Relaxed surfaces of Co5Pt7 (Cm)

Miller indices refer to the conventional cell with roughly a = 11.5 Å, b = 3.8 Å, c = 8.5 Å, beta = 116.5°. A slab's termination, or an adsorbate's site, needn't be the most stable one. Unless it was free, the lattice is the bulk crystal's, which may come from another functional.

A (311) slab (20 Co and 28 Pt atoms, net moment 49.4 μB), relaxed in RPBE with the first 24 atoms held:
48
Lattice="8.1515 0 0 -0.0039 9.4271 0 0 0 21.0678" pbc="T T F"
Pt 5.346 3.078 5.881
Pt 4.052 0.613 5.995
Pt 6.76 0.583 5.984
Pt 1.351 0.655 5.963
Co 2.707 3.04 6.046
Pt 0.055 3.125 5.957
Pt 6.792 5.495 5.987
Pt 2.642 7.678 6.018
Co 4.059 5.406 6.076
Co 1.247 5.462 6.099
Co 8.134 7.7 6.13
Co 5.456 7.769 6.149
Pt 2.624 4.635 8.081
Co -0.003 4.699 8.147
Co 1.24 6.889 8.124
Pt 4.033 2.16 8.226
Pt 6.783 2.222 8.221
Pt 5.455 4.653 8.207
Pt 4.102 7.021 8.207
Co 6.76 6.962 8.178
Co 5.402 9.245 8.231
Pt 8.1 9.191 8.246
Pt 1.35 2.183 8.251
Co 2.74 9.291 8.266
Pt 8.059 6.205 10.295
Co 6.655 8.445 10.33
Pt 1.326 3.732 10.42
Pt 4.07 3.779 10.429
Pt 2.735 6.207 10.421
Co 5.421 6.255 10.391
Co 4.061 8.522 10.409
Pt 1.378 8.572 10.402
Pt 5.395 1.313 10.459
Co 0.032 1.428 10.51
Co 2.682 1.363 10.451
Pt 6.789 3.745 10.475
Co 3.948 0.539 12.455
Co 1.356 0.644 12.488
Co 0.025 2.913 12.542
Co 2.717 7.797 12.499
Pt 6.835 0.657 12.616
Co 5.425 2.956 12.569
Pt 5.367 7.739 12.573
Pt 2.725 2.837 12.67
Pt 1.342 5.321 12.679
Pt 4.082 5.333 12.679
Pt 6.774 5.308 12.679
Pt 0.032 7.736 12.679

A (311) slab with H added as an adsorbate (20 Co, 1 H and 28 Pt atoms, net moment 48.8 μB), relaxed in RPBE with the first 24 atoms held:
49
Lattice="8.1515 0 0 -0.0039 9.4271 0 0 0 21.0678" pbc="T T F"
Pt 5.346 3.078 5.881
Pt 4.052 0.613 5.995
Pt 6.76 0.583 5.984
Pt 1.351 0.655 5.963
Co 2.707 3.04 6.046
Pt 0.055 3.125 5.957
Pt 6.792 5.495 5.987
Pt 2.642 7.678 6.018
Co 4.059 5.406 6.076
Co 1.247 5.462 6.099
Co 8.134 7.7 6.13
Co 5.456 7.769 6.149
Pt 2.624 4.635 8.081
Co -0.003 4.699 8.147
Co 1.24 6.889 8.124
Pt 4.033 2.16 8.226
Pt 6.783 2.222 8.221
Pt 5.455 4.653 8.207
Pt 4.102 7.021 8.207
Co 6.76 6.962 8.178
Co 5.402 9.245 8.231
Pt 8.1 9.191 8.246
Pt 1.35 2.183 8.251
Co 2.74 9.291 8.266
Pt 8.056 6.193 10.293
Co 6.653 8.44 10.328
Co 2.681 1.338 10.418
Pt 1.329 3.708 10.444
Pt 4.052 3.755 10.444
Pt 2.728 6.193 10.414
Co 5.416 6.245 10.393
Co 4.059 8.509 10.413
Pt 1.373 8.559 10.404
Pt 5.385 1.306 10.461
Co 0.024 1.415 10.509
Pt 6.784 3.736 10.473
Co 3.93 0.521 12.449
Co 1.351 0.624 12.486
Co 8.131 2.914 12.546
Co 2.708 7.78 12.496
Pt 6.825 0.648 12.616
Co 5.442 2.961 12.57
Pt 5.36 7.735 12.573
Pt 1.332 5.328 12.676
Pt 4.071 5.338 12.675
Pt 6.763 5.307 12.675
Pt 0.018 7.731 12.674
Pt 2.701 2.831 12.752
H 2.716 2.385 14.265

A (311) slab with H added as an adsorbate (20 Co, 1 H and 28 Pt atoms, net moment 48.6 μB), relaxed in RPBE with the first 24 atoms held:
49
Lattice="8.1515 0 0 -0.0039 9.4271 0 0 0 21.0678" pbc="T T F"
Pt 5.346 3.078 5.881
Pt 4.052 0.613 5.995
Pt 6.76 0.583 5.984
Pt 1.351 0.655 5.963
Co 2.707 3.04 6.046
Pt 0.055 3.125 5.957
Pt 6.792 5.495 5.987
Pt 2.642 7.678 6.018
Co 4.059 5.406 6.076
Co 1.247 5.462 6.099
Co 8.134 7.7 6.13
Co 5.456 7.769 6.149
Pt 2.624 4.635 8.081
Co -0.003 4.699 8.147
Co 1.24 6.889 8.124
Pt 4.033 2.16 8.226
Pt 6.783 2.222 8.221
Pt 5.455 4.653 8.207
Pt 4.102 7.021 8.207
Co 6.76 6.962 8.178
Co 5.402 9.245 8.231
Pt 8.1 9.191 8.246
Pt 1.35 2.183 8.251
Co 2.74 9.291 8.266
Pt 8.053 6.201 10.291
Co 6.653 8.444 10.328
Co 2.677 1.352 10.442
Pt 1.316 3.724 10.424
Pt 4.057 3.763 10.442
Pt 2.729 6.202 10.413
Co 5.415 6.253 10.386
Co 4.058 8.513 10.407
Pt 1.371 8.57 10.407
Pt 5.385 1.309 10.455
Co 0.019 1.418 10.509
Pt 6.786 3.737 10.477
Co 3.943 0.52 12.448
Co 1.344 0.622 12.501
Co 2.71 7.784 12.498
Pt 6.808 0.647 12.613
Co 8.136 2.907 12.56
Co 5.44 2.953 12.574
Pt 5.359 7.729 12.573
Pt 2.747 2.85 12.708
Pt 1.338 5.342 12.668
Pt 4.079 5.334 12.673
Pt 6.771 5.305 12.676
Pt 0.014 7.734 12.672
H 1.502 2.118 13.629

A (311) slab with H added as an adsorbate (20 Co, 1 H and 28 Pt atoms, net moment 48.7 μB), relaxed in RPBE with the first 24 atoms held:
49
Lattice="8.1515 0 0 -0.0039 9.4271 0 0 0 21.0678" pbc="T T F"
Pt 5.346 3.078 5.881
Pt 4.052 0.613 5.995
Pt 6.76 0.583 5.984
Pt 1.351 0.655 5.963
Co 2.707 3.04 6.046
Pt 0.055 3.125 5.957
Pt 6.792 5.495 5.987
Pt 2.642 7.678 6.018
Co 4.059 5.406 6.076
Co 1.247 5.462 6.099
Co 8.134 7.7 6.13
Co 5.456 7.769 6.149
Pt 2.624 4.635 8.081
Co -0.003 4.699 8.147
Co 1.24 6.889 8.124
Pt 4.033 2.16 8.226
Pt 6.783 2.222 8.221
Pt 5.455 4.653 8.207
Pt 4.102 7.021 8.207
Co 6.76 6.962 8.178
Co 5.402 9.245 8.231
Pt 8.1 9.191 8.246
Pt 1.35 2.183 8.251
Co 2.74 9.291 8.266
Pt 8.057 6.202 10.292
Co 6.656 8.447 10.328
Co 2.682 1.358 10.439
Pt 1.327 3.723 10.426
Pt 4.063 3.77 10.436
Pt 2.73 6.202 10.411
Co 5.42 6.252 10.385
Co 4.062 8.515 10.407
Pt 1.375 8.569 10.408
Pt 5.383 1.309 10.465
Co 0.027 1.421 10.508
Pt 6.788 3.741 10.468
Co 3.934 0.5 12.471
Co 1.358 0.605 12.518
Co 8.133 2.915 12.54
Co 2.711 7.765 12.498
Pt 6.835 0.647 12.612
Co 5.458 2.963 12.569
Pt 5.365 7.731 12.567
Pt 2.714 2.842 12.728
Pt 1.339 5.315 12.67
Pt 4.075 5.328 12.67
Pt 6.768 5.307 12.675
Pt 0.02 7.723 12.674
H 2.693 1.412 13.636

A (311) slab with CO added as an adsorbate (1 C, 20 Co, 1 O and 28 Pt atoms, net moment 47.8 μB), relaxed in RPBE with the first 24 atoms held:
50
Lattice="8.1515 0 0 -0.0039 9.4271 0 0 0 21.0678" pbc="T T F"
Pt 2.723 2.842 5.885
Pt 1.339 5.329 5.881
Pt 4.078 5.341 5.882
Pt 6.768 5.313 5.888
Pt 0.025 7.74 5.884
Pt 6.834 0.662 5.954
Co 0.014 2.915 6.02
Co 5.424 2.965 5.991
Pt 5.362 7.743 6.004
Co 3.942 0.542 6.11
Co 1.35 0.656 6.069
Co 2.715 7.801 6.057
Pt 5.386 1.329 8.101
Co 0.026 1.429 8.081
Co 2.688 1.383 8.116
Pt 1.316 3.726 8.121
Pt 6.784 3.748 8.096
Pt 4.065 3.788 8.126
Pt 2.737 6.219 8.14
Pt 1.384 8.587 8.14
Co 5.431 6.265 8.2
Co 4.043 8.528 8.169
Co 6.674 8.455 8.223
Pt 8.057 6.201 8.266
Pt 1.341 2.195 10.318
Pt 4.037 2.174 10.342
Pt 6.774 2.247 10.344
Pt 4.093 7.032 10.339
Pt 8.085 9.219 10.302
Co 2.747 9.303 10.286
Co 5.393 9.252 10.342
Pt 5.44 4.663 10.361
Co 8.14 4.695 10.421
Co 1.251 6.905 10.414
Co 6.771 6.973 10.389
Pt 2.625 4.644 10.467
Co 1.246 5.466 12.447
Co 8.139 7.715 12.416
Co 5.465 7.783 12.398
Pt 2.641 7.679 12.534
Pt 4.052 0.588 12.555
Pt 6.767 0.598 12.579
Pt 1.36 0.663 12.593
Pt 0.048 3.128 12.614
Co 2.689 3.12 12.589
Co 3.985 5.379 12.555
Pt 6.807 5.523 12.564
Pt 5.399 3.05 12.784
C 3.956 3.853 13.965
O 3.806 4.008 15.14

A (311) slab with CO added as an adsorbate (1 C, 20 Co, 1 O and 28 Pt atoms, net moment 47.6 μB), relaxed in RPBE with the first 24 atoms held:
50
Lattice="8.1515 0 0 -0.0039 9.4271 0 0 0 21.0678" pbc="T T F"
Pt 2.723 2.842 5.885
Pt 1.339 5.329 5.881
Pt 4.078 5.341 5.882
Pt 6.768 5.313 5.888
Pt 0.025 7.74 5.884
Pt 6.834 0.662 5.954
Co 0.014 2.915 6.02
Co 5.424 2.965 5.991
Pt 5.362 7.743 6.004
Co 3.942 0.542 6.11
Co 1.35 0.656 6.069
Co 2.715 7.801 6.057
Pt 5.386 1.329 8.101
Co 0.026 1.429 8.081
Co 2.688 1.383 8.116
Pt 1.316 3.726 8.121
Pt 6.784 3.748 8.096
Pt 4.065 3.788 8.126
Pt 2.737 6.219 8.14
Pt 1.384 8.587 8.14
Co 5.431 6.265 8.2
Co 4.043 8.528 8.169
Co 6.674 8.455 8.223
Pt 8.057 6.201 8.266
Pt 1.35 2.196 10.319
Pt 4.048 2.167 10.333
Pt 6.792 2.245 10.335
Pt 4.101 7.031 10.341
Pt 8.091 9.215 10.302
Co 2.757 9.287 10.301
Co -0.001 4.707 10.438
Pt 5.445 4.665 10.358
Co 1.26 6.906 10.415
Co 6.78 6.972 10.395
Co 5.402 9.247 10.354
Pt 2.641 4.653 10.474
Co 8.137 7.712 12.416
Co 5.462 7.777 12.405
Co 2.715 3.048 12.505
Co 1.257 5.476 12.453
Pt 2.635 7.712 12.534
Pt 4.057 0.631 12.571
Pt 6.767 0.594 12.579
Pt 1.354 0.667 12.593
Pt 0.068 3.127 12.619
Co 4.04 5.418 12.602
Pt 6.812 5.499 12.569
Pt 5.376 3.065 12.672
C 4.002 5.517 14.347
O 3.973 5.569 15.508
